Relaxed point defects in HfTi4Ni15 (P63/mmc)

Each is one defect in a periodic cell, named by the atoms that it adds and removes. Nearby atoms may have rearranged, and its site needn't be the most stable one. Unless it was free, the lattice is the bulk crystal's, which may come from another functional.

One interstitial C atom (CHf6Ni90Ti24), relaxed in r2SCAN with the lattice free:
121
Lattice="-7.6412 -4.4117 0 7.6412 -4.4117 0 0 0 20.8377" pbc="T T T"
Ti 0.001 -3.007 0.892
Ti -5.037 -2.909 0.892
Ti 5.039 -2.909 0.892
Ni 0.001 -7.322 1.048
Ni -3.784 -5.122 1.029
Ni -1.313 -5.129 1.029
Ni 1.315 -5.129 1.029
Ni 3.786 -5.122 1.029
Ni -2.542 -2.986 1.029
Ni 2.544 -2.986 1.029
Ni -1.299 -0.751 1.048
Ni 1.301 -0.751 1.048
C 0.001 -0.001 2.147
Ni -2.54 -5.901 3.056
Ni 2.542 -5.901 3.056
Ni -3.839 -3.673 3.056
Ni -1.26 -3.662 3.056
Ni 1.262 -3.662 3.056
Ni 3.841 -3.673 3.056
Ni -6.293 -3.635 3.134
Ni 6.295 -3.635 3.134
Ni 0.001 -1.556 3.134
Ti 0.001 -5.802 3.187
Ti -2.616 -1.512 3.187
Ti 2.619 -1.512 3.187
Ni -1.31 -6.638 5.221
Ni 1.312 -6.638 5.221
Ni -5.092 -4.37 5.221
Hf -2.546 -4.412 5.228
Hf 2.548 -4.412 5.228
Ni 5.094 -4.37 5.221
Ni 0.001 -4.341 5.215
Ni -3.881 -2.242 5.215
Ni -1.237 -2.229 5.221
Ni 1.239 -2.229 5.221
Ni 3.883 -2.242 5.215
Hf 0.001 -0.001 5.31
Ti 0.001 -5.878 7.292
Ti -2.55 -1.474 7.292
Ti 2.552 -1.474 7.292
Ni -2.547 -5.909 7.363
Ni 2.549 -5.909 7.363
Ni -6.332 -3.657 7.379
Ni -3.842 -3.663 7.363
Ni -1.249 -3.665 7.363
Ni 1.251 -3.665 7.363
Ni 3.844 -3.663 7.363
Ni 6.334 -3.657 7.379
Ni 0.001 -1.511 7.379
Ni 0.001 -7.403 9.378
Ni -3.777 -5.122 9.374
Ni -1.316 -5.123 9.374
Ni 1.318 -5.123 9.374
Ni 3.779 -5.122 9.374
Ni -2.545 -2.992 9.374
Ni 2.547 -2.992 9.374
Ni -1.23 -0.711 9.378
Ni 1.232 -0.711 9.378
Ti -5.089 -2.94 9.498
Ti 0.001 -2.946 9.498
Ti 5.091 -2.94 9.498
Ti 0.001 -5.883 11.353
Ti -2.546 -1.471 11.353
Ti 2.548 -1.471 11.353
Ni -2.546 -5.832 11.47
Ni 2.548 -5.832 11.47
Ni -6.41 -3.702 11.471
Ni -3.776 -3.702 11.47
Ni -1.316 -3.703 11.47
Ni 1.318 -3.703 11.47
Ni 3.778 -3.702 11.47
Ni 6.412 -3.702 11.471
Ni 0.001 -1.421 11.471
Ni 0.001 -7.325 13.48
Ni -3.845 -5.162 13.477
Ni -1.247 -5.162 13.477
Ni 1.249 -5.162 13.477
Ni 3.847 -5.162 13.477
Ni -2.546 -2.912 13.477
Ni 2.548 -2.912 13.477
Ni -1.297 -0.75 13.48
Ni 1.299 -0.75 13.48
Ti -5.094 -2.942 13.555
Ti 0.001 -2.941 13.555
Ti 5.096 -2.942 13.555
Ni -1.223 -6.59 15.615
Ni 1.226 -6.59 15.615
Ni -5.094 -4.469 15.615
Ni 0.001 -4.467 15.611
Ni 5.096 -4.469 15.615
Hf -2.546 -4.412 15.593
Hf 2.548 -4.412 15.593
Ni -3.773 -2.179 15.611
Ni -1.321 -2.178 15.615
Ni 1.323 -2.178 15.615
Ni 3.775 -2.179 15.611
Hf 0.001 -0.001 15.605
Ni 0.001 -7.33 17.749
Ni -3.838 -5.161 17.732
Ni -1.252 -5.157 17.732
Ni 1.254 -5.157 17.732
Ni 3.84 -5.161 17.732
Ti -5.097 -2.944 17.669
Ni -2.548 -2.919 17.732
Ti 0.001 -2.937 17.669
Ni 2.55 -2.919 17.732
Ti 5.099 -2.944 17.669
Ni -1.293 -0.748 17.749
Ni 1.295 -0.748 17.749
Ti 0.001 -5.856 19.82
Ni -2.542 -5.834 19.754
Ni 2.544 -5.834 19.754
Ni -6.408 -3.701 19.777
Ni -3.779 -3.705 19.754
Ni -1.317 -3.698 19.754
Ni 1.319 -3.698 19.754
Ni 3.781 -3.705 19.754
Ni 6.41 -3.701 19.777
Ti -2.569 -1.485 19.82
Ti 2.571 -1.485 19.82
Ni 0.001 -1.423 19.777
